Relaxed structures from a DFT study of Te on P's site at the antiphase boundary on (110) in InP (F-43m)

They can include metastable forms and reference structures, such as a clean host or a free molecule. Learned potentials proposed many of the starting structures, and made any amorphous part.

A guest at one site (In96P95Te, charge +1), relaxed in r2SCAN:
192
Lattice="0 11.8138 0 -12.5304 0 0 0 0 33.4291" pbc="T T T"
In -10.442 3.291 1.001
In -6.266 3.286 1.045
In -2.087 3.286 1.045
P -8.353 4.764 0.979
P -4.177 4.754 0.972
P -0.001 4.764 0.979
In -6.257 9.205 1.039
In -2.096 9.205 1.039
P -8.352 10.672 0.978
P -4.177 10.682 0.977
P -0.001 10.672 0.978
In -10.442 9.201 1.051
In -8.33 0.336 3.047
In -0.023 0.336 3.047
In -4.176 6.226 3.04
In -8.337 6.279 3.024
In -0.016 6.279 3.024
In -4.177 0.324 3.062
P -10.442 1.79 3.095
P -6.243 7.723 3.134
P -2.11 7.723 3.134
P -6.257 1.812 3.153
P -2.097 1.812 3.153
P -10.442 7.726 3.155
In -10.442 3.49 4.969
P -8.312 4.825 5.121
P -4.176 4.781 5.141
P -0.041 4.825 5.121
P -8.339 10.644 5.109
P -0.015 10.644 5.109
In -6.255 3.305 5.232
In -2.098 3.305 5.232
In -6.244 9.175 5.241
In -2.11 9.175 5.241
P -4.177 10.676 5.152
In -10.442 9.195 5.262
In -8.092 0.003 7.334
In -0.259 0.004 7.334
In -4.176 0.181 7.34
Te -10.441 1.717 7.319
P -6.227 1.756 7.346
P -2.125 1.756 7.346
In -12.526 6.093 7.341
In -8.358 6.093 7.341
In -4.177 6.082 7.337
P -10.442 7.634 7.357
P -6.264 7.623 7.357
P -2.09 7.623 7.357
P -6.263 2.694 9.357
P -2.091 2.694 9.357
In -4.177 4.239 9.379
In -8.313 4.278 9.41
In -0.042 4.279 9.41
P -10.442 8.6 9.355
P -6.243 8.575 9.364
P -2.11 8.575 9.364
In -8.332 10.089 9.444
In -4.176 10.141 9.379
In -0.02 10.089 9.444
P -10.442 2.802 9.578
In -10.442 1.099 11.548
In -6.257 1.123 11.457
In -2.096 1.123 11.456
In -10.442 7.034 11.467
In -6.243 7.029 11.475
In -2.109 7.029 11.474
P -4.176 5.543 11.568
P -8.342 5.586 11.586
P -0.01 5.586 11.586
P -8.347 11.468 11.575
P -4.177 11.464 11.557
P -0.007 11.467 11.575
P -6.266 2.616 13.541
P -2.087 2.616 13.542
P -10.442 8.53 13.547
P -6.257 8.532 13.55
P -2.096 8.532 13.55
P -10.442 2.632 13.587
In -8.346 4.096 13.656
In -4.176 4.084 13.653
In -0.007 4.096 13.656
In -8.349 9.993 13.659
In -4.177 10.01 13.652
In -0.004 9.993 13.659
In -6.267 1.144 15.647
In -2.086 1.144 15.647
In -10.442 7.049 15.647
In -6.261 7.051 15.648
In -2.092 7.051 15.648
In -10.442 1.141 15.674
P -8.351 5.58 15.72
P -4.177 5.574 15.715
P -0.002 5.58 15.72
P -8.353 11.483 15.72
P -4.177 11.49 15.718
P 0 11.483 15.72
P -10.442 2.63 17.742
P -6.266 2.626 17.726
P -2.087 2.626 17.726
P -10.442 8.531 17.726
P -6.263 8.532 17.727
P -2.09 8.532 17.727
In -8.352 4.1 17.813
In -4.177 4.097 17.809
In -0.001 4.1 17.813
In -8.352 10.002 17.812
In -4.177 10.006 17.809
In -0.001 10.002 17.812
In -10.442 1.139 19.811
In -6.265 1.141 19.802
In -2.088 1.141 19.802
In -10.442 7.048 19.803
In -6.264 7.048 19.803
In -2.09 7.048 19.803
P -8.353 5.579 19.899
P -4.177 5.576 19.897
P -0.001 5.579 19.899
P -8.353 11.483 19.898
P -4.177 11.485 19.896
P 0 11.483 19.898
P -10.442 2.618 21.875
P -6.265 2.616 21.87
P -2.088 2.616 21.87
P -10.442 8.524 21.871
P -6.264 8.524 21.871
P -2.089 8.524 21.871
In -8.353 4.08 21.99
In -4.177 4.078 21.988
In 0 4.08 21.99
In -8.353 9.985 21.989
In -4.177 9.987 21.988
In 0 9.985 21.989
In -10.442 1.286 24.048
In -6.265 1.287 24.047
In -2.088 1.287 24.047
In -10.442 7.195 24.047
In -6.264 7.194 24.047
In -2.089 7.194 24.047
P -8.353 5.661 24.067
P -4.177 5.659 24.067
P 0 5.661 24.067
P -8.353 11.566 24.067
P -4.177 11.568 24.067
P 0 11.566 24.067
In -10.442 3.146 26.069
In -6.266 3.145 26.073
In -2.088 3.145 26.073
P -8.353 4.68 26.056
P -4.177 4.678 26.055
P 0 4.68 26.056
In -10.442 9.052 26.074
In -6.264 9.052 26.072
In -2.089 9.052 26.072
P -8.353 10.586 26.056
P -4.177 10.588 26.056
P 0 10.586 26.056
In -8.353 0.353 28.131
In -4.177 0.355 28.132
In -0.001 0.353 28.131
In -8.353 6.263 28.13
In -4.177 6.26 28.131
In 0 6.263 28.13
P -10.442 1.815 28.245
P -6.265 1.817 28.252
P -2.088 1.817 28.252
P -10.442 7.724 28.252
P -6.264 7.724 28.25
P -2.09 7.724 28.25
P -8.353 4.767 30.225
P -4.177 4.764 30.226
P 0 4.767 30.225
P -8.353 10.668 30.225
P -4.177 10.673 30.227
P 0 10.668 30.225
In -10.442 3.297 30.304
In -6.266 3.295 30.317
In -2.087 3.295 30.317
In -10.442 9.197 30.321
In -6.263 9.199 30.317
In -2.09 9.199 30.317
In -8.35 0.333 32.308
In -4.177 0.343 32.31
In -0.003 0.333 32.308
In -8.353 6.245 32.311
In -4.177 6.243 32.312
In 0 6.245 32.311
P -10.442 1.802 32.372
P -6.267 1.81 32.395
P -2.086 1.81 32.395
P -10.442 7.717 32.402
P -6.264 7.716 32.396
P -2.089 7.716 32.396

A guest at one site (In96P95Te, charge +1), relaxed in r2SCAN:
192
Lattice="0 11.8138 0 -12.5304 0 0 0 0 33.4291" pbc="T T T"
P 0 4.751 0.934
P -8.347 4.763 0.977
P -4.184 4.763 0.977
In -10.424 9.224 1.029
In -6.265 9.171 1.048
In -2.106 9.224 1.029
P -8.331 10.671 0.962
P -4.199 10.671 0.962
P 0 10.676 0.982
In -10.425 3.291 1.051
In -6.265 3.277 1.06
In -2.105 3.291 1.051
In 0 6.423 2.821
In -8.329 0.304 3.048
In -4.201 0.304 3.048
In -8.348 6.237 3.043
In -4.182 6.237 3.043
In 0 0.32 3.069
P -10.423 1.776 3.133
P -2.107 1.776 3.133
P -10.407 7.761 3.144
P -2.123 7.761 3.144
P -6.265 1.812 3.169
P -6.265 7.715 3.166
Te 0 4.765 5.133
P -8.346 10.675 5.149
P -4.184 10.675 5.149
P -8.325 4.8 5.154
P -4.205 4.8 5.154
P 0 10.677 5.152
In -10.207 3.124 5.279
In -2.324 3.124 5.279
In -6.265 3.303 5.266
In -10.44 9.221 5.269
In -6.265 9.196 5.27
In -2.09 9.221 5.269
In 0 0.153 7.347
In -8.317 0.145 7.356
In -4.213 0.145 7.356
P -10.424 1.667 7.392
P -6.265 1.729 7.355
P -2.106 1.667 7.392
In -8.352 6.091 7.365
In -4.178 6.091 7.365
P -6.265 7.63 7.366
P -10.419 7.668 7.38
P -2.111 7.667 7.38
In 0 6.22 7.585
P -10.429 2.691 9.358
P -6.265 2.694 9.353
P -2.101 2.691 9.358
In -8.345 4.235 9.39
In -4.185 4.235 9.39
In 0 4.194 9.438
P -10.429 8.629 9.38
P -6.265 8.585 9.369
P -2.101 8.629 9.38
In -8.33 10.141 9.41
In -4.201 10.141 9.41
In 0 10.151 9.409
In -10.438 1.124 11.467
In -6.265 1.134 11.461
In -2.092 1.124 11.467
In -10.438 7.031 11.461
In -6.265 7.018 11.462
In -2.092 7.031 11.461
P -8.356 5.559 11.563
P -4.174 5.559 11.563
P 0 5.564 11.582
P -8.348 11.48 11.57
P -4.182 11.48 11.57
P 0 11.482 11.572
P -10.442 2.624 13.545
P -6.265 2.627 13.544
P -2.088 2.624 13.545
P -10.441 8.53 13.541
P -6.265 8.527 13.537
P -2.089 8.53 13.541
In -8.355 4.094 13.649
In -4.175 4.094 13.649
In -8.352 10 13.646
In -4.179 10 13.646
In 0 10 13.647
In 0 4.094 13.662
In -10.441 1.142 15.642
In -6.265 1.145 15.64
In -2.089 1.142 15.642
In -10.441 7.054 15.642
In -6.265 7.053 15.64
In -2.089 7.054 15.642
P -8.354 5.581 15.712
P -4.176 5.581 15.712
P 0 5.583 15.721
P -8.353 11.485 15.712
P -4.178 11.485 15.712
P 0 11.485 15.713
P -10.442 2.626 17.721
P -6.265 2.627 17.72
P -2.088 2.626 17.721
P -10.441 8.535 17.723
P -6.265 8.533 17.721
P -2.089 8.535 17.723
In -8.354 4.099 17.803
In -4.177 4.099 17.803
In 0 4.098 17.808
In -8.353 10.006 17.804
In -4.177 10.006 17.804
In 0 10.006 17.805
In -10.441 1.142 19.796
In -6.265 1.143 19.796
In -2.089 1.142 19.796
In -10.442 7.049 19.796
In -6.265 7.049 19.796
In -2.089 7.049 19.796
P -8.354 5.578 19.892
P -4.177 5.578 19.892
P 0 5.579 19.894
P -8.353 11.486 19.892
P -4.177 11.486 19.892
P 0 11.486 19.892
P -10.442 2.618 21.867
P -6.265 2.618 21.866
P -2.088 2.618 21.867
P -10.442 8.525 21.866
P -6.265 8.524 21.866
P -2.089 8.525 21.866
In -8.354 4.081 21.982
In -4.177 4.081 21.982
In 0 4.08 21.982
In -8.353 9.988 21.982
In -4.177 9.988 21.982
In 0 9.988 21.983
In -10.442 1.288 24.042
In -6.265 1.289 24.041
In -2.089 1.288 24.042
In -10.442 7.195 24.04
In -6.265 7.194 24.041
In -2.088 7.195 24.04
P -8.354 5.661 24.063
P -4.177 5.661 24.063
P 0 5.661 24.06
P -8.353 11.568 24.063
P -4.177 11.568 24.063
P 0 11.568 24.064
P 0 4.68 26.047
In -10.441 3.145 26.068
In -6.265 3.146 26.068
In -2.089 3.145 26.068
P -8.354 4.681 26.052
P -4.177 4.681 26.052
In -10.441 9.053 26.066
In -6.265 9.051 26.068
In -2.089 9.053 26.066
P -8.353 10.587 26.051
P -4.178 10.587 26.051
P 0 10.587 26.052
In -8.352 0.354 28.125
In -4.178 0.354 28.125
In 0 0.353 28.128
In -8.354 6.264 28.126
In -4.176 6.264 28.126
In 0 6.265 28.115
P -10.441 1.815 28.248
P -6.265 1.819 28.249
P -2.089 1.815 28.248
P -10.442 7.727 28.248
P -6.265 7.726 28.25
P -2.088 7.727 28.248
P -8.356 4.765 30.221
P -4.174 4.766 30.221
P 0 4.758 30.201
P -8.353 10.673 30.223
P -4.178 10.673 30.223
P 0 10.674 30.229
In -10.44 3.29 30.314
In -6.265 3.299 30.313
In -2.09 3.29 30.314
In -10.441 9.202 30.315
In -6.265 9.2 30.317
In -2.089 9.202 30.315
In -8.347 0.344 32.303
In -4.183 0.344 32.303
In 0 0.34 32.314
In -8.356 6.242 32.306
In -4.175 6.242 32.306
In 0 6.245 32.27
P -10.441 1.811 32.399
P -6.265 1.82 32.394
P -2.089 1.811 32.399
P -10.443 7.717 32.395
P -6.265 7.707 32.391
P -2.088 7.717 32.395

A guest at one site (In96P95Te, charge +1), relaxed in r2SCAN:
192
Lattice="0 11.8138 0 -12.5304 0 0 0 0 33.4291" pbc="T T T"
In -10.442 3.442 0.833
P -8.337 10.624 0.947
P -0.017 10.624 0.947
In -6.256 3.276 1.049
In -2.097 3.276 1.049
P -8.315 4.801 0.974
P -4.177 4.76 0.99
P -0.038 4.801 0.974
In -6.239 9.154 1.047
In -2.114 9.154 1.047
P -4.177 10.667 0.992
In -10.442 9.169 1.064
In -8.127 0.156 3.066
In -0.227 0.156 3.066
In -4.177 0.324 3.076
In -4.177 6.229 3.075
In -8.353 6.254 3.075
In -0.001 6.254 3.074
Te -10.442 1.816 3.194
P -6.236 1.829 3.175
P -2.117 1.829 3.175
P -10.442 7.718 3.173
P -6.258 7.715 3.173
P -2.096 7.715 3.173
P -8.316 4.813 5.176
P -4.177 4.77 5.16
P -0.037 4.813 5.176
P -8.335 10.642 5.197
P -0.018 10.642 5.197
P -4.177 10.676 5.16
In -6.257 3.296 5.301
In -2.096 3.296 5.301
In -10.442 9.191 5.279
In -6.242 9.178 5.296
In -2.111 9.177 5.296
In -10.442 3.491 5.537
In -8.342 0.193 7.364
In -4.177 0.176 7.352
In -0.012 0.193 7.364
P -10.442 1.73 7.414
P -6.259 1.724 7.373
P -2.094 1.724 7.373
In -8.336 6.114 7.38
In -4.177 6.073 7.363
In -0.018 6.114 7.38
P -10.442 7.632 7.371
P -6.248 7.63 7.387
P -2.105 7.63 7.387
P -10.442 2.704 9.402
P -6.267 2.701 9.364
P -2.086 2.701 9.365
In -8.353 4.24 9.4
In -4.177 4.231 9.397
In -0.001 4.24 9.4
P -10.442 8.612 9.36
P -6.261 8.62 9.37
P -2.092 8.62 9.37
In -12.527 10.147 9.394
In -8.357 10.147 9.393
In -4.177 10.155 9.398
In -10.442 1.119 11.479
In -6.267 1.127 11.458
In -2.087 1.127 11.458
In -10.442 7.036 11.456
In -6.263 7.038 11.458
In -2.091 7.038 11.458
P -8.352 5.575 11.565
P -4.177 5.571 11.56
P -0.002 5.575 11.565
P -8.352 11.474 11.565
P -4.177 11.482 11.567
P -0.001 11.474 11.565
P -10.442 2.629 13.548
P -6.266 2.628 13.538
P -2.088 2.628 13.538
P -10.442 8.533 13.539
P -6.263 8.533 13.541
P -2.09 8.533 13.541
In -8.353 4.099 13.642
In -4.177 4.098 13.64
In -0.001 4.099 13.642
In -8.352 10.001 13.643
In -4.177 10.005 13.643
In -0.001 10.001 13.643
In -10.442 1.147 15.64
In -6.265 1.148 15.634
In -2.088 1.148 15.634
In -10.442 7.054 15.635
In -6.264 7.053 15.637
In -2.089 7.053 15.637
P -8.353 5.582 15.71
P -4.177 5.58 15.709
P 0 5.582 15.71
P -8.353 11.488 15.708
P -4.177 11.49 15.709
P 0 11.488 15.708
P -10.442 2.629 17.72
P -6.265 2.628 17.718
P -2.088 2.628 17.718
P -10.442 8.535 17.718
P -6.264 8.535 17.718
P -2.089 8.535 17.718
In -8.353 4.1 17.798
In -4.177 4.099 17.798
In 0 4.1 17.798
In -8.353 10.007 17.797
In -4.177 10.008 17.798
In 0 10.007 17.797
In -10.442 1.142 19.789
In -6.265 1.142 19.79
In -2.088 1.142 19.79
In -10.442 7.05 19.79
In -6.264 7.049 19.79
In -2.089 7.049 19.79
P -8.353 5.579 19.888
P -4.177 5.578 19.888
P 0 5.579 19.888
P -8.353 11.485 19.888
P -4.177 11.486 19.888
P 0 11.485 19.888
P -10.442 2.617 21.859
P -6.265 2.617 21.862
P -2.088 2.617 21.862
P -10.442 8.524 21.862
P -6.264 8.524 21.862
P -2.089 8.524 21.862
In -8.353 4.08 21.975
In -4.177 4.079 21.975
In 0 4.08 21.975
In -8.353 9.986 21.975
In -4.177 9.988 21.976
In 0 9.986 21.975
In -10.442 1.284 24.029
In -6.265 1.286 24.035
In -2.088 1.286 24.035
In -10.442 7.192 24.034
In -6.264 7.192 24.033
In -2.09 7.192 24.033
P -8.353 5.66 24.058
P -4.177 5.657 24.059
P 0 5.66 24.057
P -8.353 11.565 24.059
P -4.177 11.566 24.059
P 0 11.565 24.059
In -10.442 3.146 26.048
P -8.354 4.68 26.046
P -4.177 4.678 26.048
P 0 4.68 26.046
P -8.353 10.581 26.046
P -4.177 10.586 26.048
P 0 10.581 26.046
In -6.266 3.144 26.061
In -2.087 3.144 26.061
In -10.442 9.047 26.063
In -6.263 9.048 26.06
In -2.09 9.048 26.06
In -8.352 0.348 28.118
In -0.002 0.348 28.118
In -4.177 0.357 28.119
In -8.353 6.261 28.12
In -4.177 6.259 28.121
In -0.001 6.261 28.12
P -10.442 1.809 28.223
P -6.268 1.815 28.242
P -2.086 1.815 28.242
P -10.442 7.724 28.248
P -6.264 7.723 28.243
P -2.089 7.724 28.243
P -8.353 4.763 30.219
P -4.177 4.752 30.214
P 0 4.763 30.219
P -8.353 10.67 30.222
P -4.177 10.679 30.219
P -0.001 10.67 30.222
In -10.442 3.291 30.273
In -6.266 3.287 30.308
In -2.087 3.287 30.308
In -10.442 9.199 30.314
In -6.259 9.203 30.305
In -2.095 9.203 30.305
In -8.335 0.333 32.306
In -4.177 0.322 32.319
In -0.019 0.333 32.306
In -4.177 6.215 32.304
In -8.338 6.262 32.291
In -0.015 6.262 32.291
P -10.442 1.791 32.351
P -6.258 1.808 32.396
P -2.095 1.808 32.396
P -10.442 7.714 32.395
P -6.245 7.711 32.378
P -2.109 7.711 32.378

A guest at one site (In96P95Te, charge +1), relaxed in r2SCAN:
192
Lattice="0 11.8138 0 -12.5304 0 0 0 0 33.4291" pbc="T T T"
P -8.324 4.782 0.997
P -4.204 4.782 0.997
Te 0.001 4.77 0.989
P -8.346 10.665 0.996
P -4.183 10.665 0.996
P 0.001 10.669 0.998
In -10.216 3.108 1.085
In -2.313 3.108 1.085
In -6.264 3.277 1.076
In -10.441 9.204 1.075
In -6.264 9.179 1.076
In -2.088 9.204 1.075
In -8.326 0.296 3.102
In -4.203 0.296 3.102
In 0.001 0.313 3.087
In -8.344 6.233 3.103
In -4.184 6.233 3.103
P -10.423 1.766 3.221
P -6.264 1.809 3.178
P -2.105 1.766 3.221
P -6.264 7.717 3.18
P -10.4 7.762 3.199
P -2.129 7.762 3.199
In 0.001 6.409 3.323
P -8.345 4.771 5.171
P -4.183 4.771 5.171
P 0.001 4.751 5.212
P -8.33 10.677 5.189
P -4.199 10.677 5.189
P 0.001 10.678 5.172
In -10.421 3.303 5.298
In -6.264 3.293 5.288
In -2.107 3.303 5.299
In -10.424 9.238 5.317
In -6.264 9.186 5.301
In -2.105 9.238 5.317
In -8.346 0.193 7.369
In -4.183 0.193 7.369
In 0.001 0.187 7.36
P -10.441 1.723 7.371
P -6.264 1.732 7.375
P -2.088 1.723 7.371
In -8.356 6.09 7.363
In -4.172 6.09 7.363
In 0.001 6.094 7.395
P -10.442 7.632 7.371
P -6.264 7.619 7.376
P -2.087 7.632 7.371
P -10.441 2.7 9.362
P -6.264 2.71 9.364
P -2.088 2.7 9.362
In -8.356 4.237 9.393
In -4.173 4.237 9.393
In 0.001 4.23 9.41
P -10.441 8.611 9.362
P -6.264 8.609 9.36
P -2.088 8.611 9.362
In -8.352 10.144 9.391
In -4.176 10.144 9.391
In 0.001 10.145 9.389
In -10.44 1.123 11.452
In -6.264 1.127 11.45
In -2.088 1.123 11.452
In -10.441 7.034 11.452
In -6.264 7.033 11.45
In -2.088 7.034 11.452
P -8.353 5.571 11.56
P -4.175 5.571 11.56
P 0.001 5.571 11.57
P -8.351 11.475 11.56
P -4.178 11.475 11.56
P 0.001 11.475 11.559
P -10.441 2.624 13.534
P -6.264 2.625 13.534
P -2.088 2.624 13.534
P -10.441 8.533 13.535
P -6.264 8.531 13.535
P -2.088 8.533 13.535
In -8.353 4.095 13.636
In -4.176 4.095 13.636
In 0.001 4.093 13.642
In -8.352 10.002 13.637
In -4.177 10.002 13.637
In 0.001 10.002 13.636
In -10.441 1.145 15.629
In -6.264 1.146 15.629
In -2.088 1.145 15.629
In -10.441 7.053 15.629
In -6.264 7.052 15.629
In -2.088 7.053 15.629
P -8.353 5.58 15.704
P -4.176 5.58 15.704
P 0.001 5.581 15.707
P -8.352 11.488 15.705
P -4.177 11.488 15.705
P 0.001 11.488 15.705
P -10.441 2.627 17.713
P -6.264 2.628 17.713
P -2.088 2.627 17.713
P -10.441 8.535 17.713
P -6.264 8.534 17.713
P -2.088 8.535 17.713
In -8.353 4.1 17.791
In -4.176 4.1 17.791
In 0.001 4.099 17.791
In -8.352 10.006 17.791
In -4.176 10.006 17.791
In 0.001 10.007 17.792
In -10.441 1.142 19.784
In -6.264 1.144 19.784
In -2.088 1.142 19.784
In -10.441 7.05 19.783
In -6.264 7.049 19.784
In -2.088 7.05 19.783
P -8.353 5.579 19.883
P -4.176 5.579 19.883
P 0.001 5.58 19.881
P -8.352 11.486 19.883
P -4.177 11.486 19.883
P 0.001 11.486 19.884
P -10.441 2.616 21.859
P -6.264 2.618 21.858
P -2.088 2.616 21.859
P -10.441 8.526 21.856
P -6.264 8.524 21.858
P -2.088 8.526 21.856
In -8.353 4.081 21.969
In -4.176 4.081 21.969
In 0.001 4.079 21.963
In -8.352 9.988 21.968
In -4.177 9.988 21.968
In 0.001 9.988 21.97
In -10.441 1.283 24.029
In -6.264 1.287 24.03
In -2.088 1.283 24.029
P 0.001 5.661 24.042
In -10.441 7.195 24.027
In -6.264 7.194 24.03
In -2.087 7.195 24.027
P -8.354 5.661 24.055
P -4.175 5.661 24.055
P -8.351 11.566 24.055
P -4.177 11.566 24.055
P 0.001 11.565 24.058
P -8.355 4.679 26.042
P -4.174 4.679 26.042
P 0.001 4.675 26.026
P -8.352 10.588 26.045
P -4.176 10.588 26.045
P 0.001 10.587 26.049
In -10.439 3.14 26.056
In -6.264 3.148 26.054
In -2.09 3.14 26.056
In -10.44 9.051 26.056
In -6.264 9.051 26.057
In -2.088 9.051 26.056
In -8.346 0.362 28.111
In -4.182 0.362 28.111
In 0.001 0.357 28.12
In -8.354 6.259 28.113
In -4.174 6.259 28.113
In 0.001 6.265 28.075
P -10.44 1.82 28.246
P -6.264 1.829 28.24
P -2.088 1.82 28.246
P -10.441 7.726 28.243
P -6.264 7.716 28.237
P -2.087 7.726 28.243
P -8.346 4.765 30.219
P -4.183 4.765 30.219
P 0.001 4.752 30.169
P -8.33 10.674 30.204
P -4.198 10.674 30.204
P 0.001 10.676 30.222
In -10.424 3.294 30.312
In -6.264 3.28 30.321
In -2.104 3.294 30.312
In -10.422 9.227 30.292
In -6.264 9.174 30.309
In -2.106 9.227 30.292
In 0.001 6.416 32.075
In -8.329 0.301 32.309
In -4.199 0.301 32.309
In 0.001 0.314 32.328
In -8.346 6.232 32.305
In -4.182 6.232 32.305
P -10.424 1.773 32.374
P -6.264 1.807 32.409
P -2.105 1.773 32.374
P -6.264 7.712 32.407
P -10.406 7.756 32.387
P -2.122 7.756 32.387
